Relaxed structures from a DFT study of these cases:
- Zr on Si's site in ZrSi (Cmcm)
- Si on Zr's site in ZrSi (Cmcm)
- Zr on Si's site paired with interstitial Si in ZrSi (Cmcm)
- Si vacancy in ZrSi (Cmcm)
- Zr vacancy in ZrSi (Cmcm)
- interstitial Zr in ZrSi (Cmcm)

They can include metastable forms and reference structures, such as a clean host or a free molecule. Learned potentials proposed many of the starting structures, and made any amorphous part.

A periodic cell (Si49Zr47), relaxed in r2SCAN:
96
Lattice="-7.5379 9.9448 0 7.5379 9.9448 0 7.5379 0 -11.2805" pbc="T T T"
Zr 9.44 3.539 -10.355
Si 1.901 10.725 -10.353
Si 9.408 10.725 -10.353
Zr 9.407 13.483 -10.355
Si 3.757 15.68 -10.355
Si 7.552 15.68 -10.355
Zr 5.654 3.53 -10.343
Si 3.768 5.746 -10.337
Si 7.541 5.746 -10.337
Zr 3.764 8.498 -10.334
Zr 7.545 8.498 -10.334
Zr 11.304 8.5 -10.347
Si 5.655 10.724 -10.336
Si 13.192 10.72 -10.345
Zr 5.654 13.487 -10.319
Zr 7.543 18.445 -10.347
Si 3.76 4.203 -8.466
Si 7.549 4.203 -8.466
Zr 1.885 6.425 -8.463
Zr 9.423 6.425 -8.463
Si 1.885 9.187 -8.463
Si 5.654 9.176 -8.456
Si 9.423 9.187 -8.462
Zr 0.005 11.396 -8.465
Zr 3.766 11.396 -8.46
Zr 7.543 11.396 -8.46
Zr 11.304 11.396 -8.465
Si 3.76 14.147 -8.459
Si 7.549 14.147 -8.459
Zr 5.654 16.362 -8.476
Si 5.654 19.121 -8.469
Zr 5.654 6.417 -8.45
Zr 1.901 3.539 -6.571
Zr 5.654 3.542 -6.607
Si 3.757 5.735 -6.57
Si 7.552 5.735 -6.57
Zr 0.007 8.498 -6.591
Zr 3.766 8.5 -6.578
Zr 7.543 8.5 -6.578
Si -1.883 10.724 -6.589
Si 1.87 10.725 -6.572
Si 5.654 10.72 -6.58
Si 9.439 10.725 -6.572
Zr 1.869 13.483 -6.57
Zr 5.654 13.475 -6.582
Si 3.768 15.691 -6.588
Si 7.541 15.691 -6.588
Zr 3.764 18.443 -6.591
Zr 3.816 1.451 -4.668
Si 0.007 4.199 -4.706
Si 3.854 4.202 -4.653
Zr 1.872 6.425 -4.7
Zr 5.654 6.429 -4.71
Si -1.883 9.12 -4.738
Si 1.876 9.181 -4.702
Si 5.654 9.176 -4.698
Si 9.433 9.181 -4.702
Zr -0.045 11.396 -4.668
Zr 3.766 11.394 -4.701
Zr 7.543 11.394 -4.701
Si -0.084 14.147 -4.653
Si 3.764 14.143 -4.706
Zr 5.654 16.342 -4.708
Zr 1.899 16.37 -4.7
Si 1.894 0.78 -2.822
Zr 1.871 3.54 -2.822
Si -0.003 5.728 -2.822
Si 3.776 5.756 -2.823
Zr -3.771 8.465 -2.822
Zr 0.004 8.465 -2.822
Zr 3.755 8.507 -2.822
Zr 7.554 8.507 -2.822
Si -1.883 10.502 -2.822
Si 1.877 10.725 -2.822
Si 5.654 10.72 -2.822
Si -1.883 12.799 -2.82
Zr 1.899 13.485 -2.822
Zr 5.654 13.471 -2.822
Si -0.006 15.701 -2.822
Si 3.773 15.673 -2.822
Zr -3.722 11.396 -0.977
Zr -0.045 11.396 -0.977
Si -3.683 14.147 -0.992
Si -0.084 14.147 -0.992
Zr 0.005 1.449 -0.943
Si 0.007 4.198 -0.938
Zr -1.884 6.397 -0.937
Zr 1.872 6.425 -0.945
Si -1.883 9.119 -0.906
Si -5.643 9.181 -0.943
Si 1.876 9.181 -0.943
Si 5.654 9.176 -0.946
Zr 3.766 11.394 -0.943
Si 3.764 14.143 -0.938
Zr -1.884 16.373 -0.935
Zr 1.899 16.37 -0.945

A periodic cell (Si47Zr49), relaxed in r2SCAN:
96
Lattice="-7.5379 9.9448 0 7.5379 9.9448 0 7.5379 0 -11.2805" pbc="T T T"
Si 13.192 10.716 -10.359
Zr 5.654 3.515 -10.342
Zr 9.417 3.518 -10.33
Si 3.775 5.73 -10.331
Si 7.533 5.73 -10.331
Zr 3.768 8.485 -10.315
Zr 7.54 8.485 -10.315
Zr 11.306 8.494 -10.349
Si 1.861 10.706 -10.309
Si 5.654 10.696 -10.319
Si 9.447 10.706 -10.31
Zr 5.654 13.465 -10.35
Zr 9.429 13.463 -10.33
Si 3.764 15.691 -10.343
Si 7.544 15.691 -10.343
Zr 7.54 18.439 -10.349
Si 3.777 4.188 -8.455
Si 7.531 4.188 -8.455
Zr 1.885 6.404 -8.461
Zr 9.423 6.404 -8.461
Si 1.885 9.157 -8.461
Si 9.423 9.157 -8.461
Zr -0.005 11.379 -8.472
Zr 3.775 11.379 -8.451
Zr 7.533 11.379 -8.451
Zr 11.312 11.379 -8.472
Si 3.777 14.133 -8.467
Si 7.531 14.133 -8.467
Zr 5.654 16.357 -8.474
Si 5.654 19.114 -8.483
Zr 5.654 6.412 -8.448
Si 5.654 9.169 -8.439
Zr 1.879 3.518 -6.592
Zr 5.654 3.52 -6.572
Si 3.764 5.746 -6.579
Si 7.544 5.746 -6.579
Zr 0.002 8.485 -6.607
Zr 3.768 8.494 -6.573
Zr 7.54 8.494 -6.573
Si -1.884 10.696 -6.603
Si 1.91 10.706 -6.613
Si 5.654 10.716 -6.563
Si 9.398 10.706 -6.613
Zr 1.891 13.463 -6.592
Zr 5.654 13.46 -6.58
Si 3.775 15.675 -6.591
Si 7.533 15.675 -6.591
Zr 3.768 18.43 -6.607
Zr 3.695 1.448 -4.831
Zr 0.075 11.393 -4.83
Si 0.001 4.19 -4.7
Si 3.749 4.228 -4.706
Zr 1.865 6.424 -4.712
Zr 5.654 6.428 -4.691
Si -1.884 9.165 -4.733
Si 1.87 9.177 -4.71
Si 5.654 9.173 -4.693
Si 9.438 9.177 -4.71
Zr 3.757 11.38 -4.69
Zr 7.551 11.38 -4.69
Si 3.769 14.135 -4.7
Si 0.021 14.173 -4.706
Zr 5.654 16.341 -4.716
Zr 1.905 16.369 -4.712
Si 1.949 0.764 -2.821
Zr 1.891 3.535 -2.821
Si -0.014 5.731 -2.821
Si 3.721 5.785 -2.821
Zr -3.744 8.483 -2.821
Zr -0.024 8.483 -2.821
Zr 3.753 8.518 -2.821
Zr 7.555 8.518 -2.821
Si 1.821 10.709 -2.821
Si 5.654 10.717 -2.821
Zr -1.884 10.965 -2.821
Zr 1.879 13.48 -2.821
Zr 5.654 13.458 -2.821
Zr -1.884 13.702 -2.821
Si 0.049 15.73 -2.821
Si 3.785 15.676 -2.821
Zr 0.013 1.436 -0.952
Zr 3.757 11.38 -0.952
Zr -1.884 16.373 -0.951
Si 0.001 4.19 -0.942
Si 3.749 4.228 -0.936
Zr -1.884 6.396 -0.926
Zr 1.865 6.424 -0.93
Si -5.638 9.177 -0.932
Si -1.884 9.165 -0.908
Si 1.87 9.177 -0.932
Si 5.654 9.173 -0.948
Si 3.769 14.135 -0.942
Si 0.021 14.173 -0.936
Zr 1.905 16.369 -0.93
Zr -3.842 11.393 -0.811
Zr 0.075 11.393 -0.811

A periodic cell (Si48Zr49), relaxed in r2SCAN:
97
Lattice="-7.5379 9.9448 0 7.5379 9.9448 0 7.5379 0 -11.2805" pbc="T T T"
Zr 5.654 3.527 -10.363
Si 3.77 5.748 -10.355
Si 7.538 5.748 -10.355
Si 13.192 10.724 -10.36
Zr 9.41 3.511 -10.326
Zr 3.77 8.493 -10.327
Zr 7.537 8.493 -10.327
Zr 11.302 8.508 -10.347
Si 1.866 10.71 -10.317
Si 5.654 10.701 -10.337
Si 9.441 10.71 -10.317
Zr 5.654 13.484 -10.318
Zr 9.435 13.456 -10.326
Si 3.749 15.721 -10.308
Si 7.558 15.721 -10.308
Zr 7.543 18.452 -10.347
Si 3.698 4.211 -8.527
Si 7.609 4.211 -8.527
Zr 1.887 6.415 -8.459
Zr 5.654 6.415 -8.483
Zr 9.42 6.415 -8.459
Si 1.897 9.155 -8.472
Si 5.654 9.172 -8.454
Si 9.41 9.155 -8.472
Zr 0.013 11.38 -8.488
Zr 3.793 11.387 -8.468
Zr 7.514 11.387 -8.468
Zr 11.294 11.38 -8.488
Si 3.774 14.143 -8.457
Si 7.533 14.143 -8.457
Zr 5.654 16.36 -8.462
Si 5.654 19.106 -8.49
Zr 5.654 3.548 -6.935
Zr 1.858 3.517 -6.613
Si 3.773 5.718 -6.605
Si 7.534 5.718 -6.605
Zr 0.012 8.489 -6.61
Zr 3.786 8.469 -6.586
Zr 7.521 8.469 -6.586
Si -1.884 10.691 -6.633
Si 1.961 10.694 -6.646
Si 5.654 10.702 -6.571
Si 9.346 10.694 -6.646
Zr 1.911 13.461 -6.613
Zr 5.654 13.458 -6.582
Si 3.77 15.679 -6.584
Si 7.537 15.679 -6.584
Zr 3.757 18.433 -6.61
Zr 3.586 1.396 -4.862
Zr 0.183 11.34 -4.862
Si 0.003 4.179 -4.702
Si 3.735 4.222 -4.708
Zr 1.883 6.41 -4.712
Zr 5.654 6.371 -4.692
Si 1.903 9.147 -4.718
Si 5.654 9.148 -4.695
Si 9.404 9.147 -4.718
Si -1.884 9.161 -4.727
Zr 3.776 11.369 -4.693
Zr 7.531 11.369 -4.693
Si 3.767 14.123 -4.702
Si 0.035 14.167 -4.708
Zr 5.654 16.342 -4.72
Zr 1.886 16.355 -4.712
Si -1.884 12.79 -4.62
Si 1.925 0.761 -2.814
Zr 1.882 3.533 -2.812
Si -0.012 5.728 -2.83
Si 3.727 5.773 -2.79
Zr -3.76 8.479 -2.837
Zr -0.009 8.479 -2.837
Zr 3.764 8.502 -2.817
Zr 7.544 8.502 -2.817
Si 1.845 10.705 -2.814
Si 5.654 10.709 -2.82
Zr -1.885 10.979 -2.802
Zr 1.887 13.478 -2.812
Zr 5.653 13.453 -2.826
Si 0.043 15.717 -2.789
Si 3.781 15.673 -2.83
Zr -1.884 13.765 -2.388
Zr 0.008 1.441 -0.952
Si -0.001 4.196 -0.952
Zr 3.761 11.386 -0.952
Si 3.77 14.14 -0.952
Zr -1.884 6.391 -0.94
Zr 1.852 6.44 -0.928
Si -1.884 9.15 -0.919
Si -5.643 9.182 -0.935
Si 1.874 9.182 -0.935
Si 5.654 9.184 -0.945
Zr -1.884 16.401 -0.908
Zr 1.918 16.385 -0.928
Si 3.646 4.258 -0.841
Zr -3.85 11.402 -0.802
Zr 0.081 11.402 -0.803
Si 0.123 14.203 -0.841
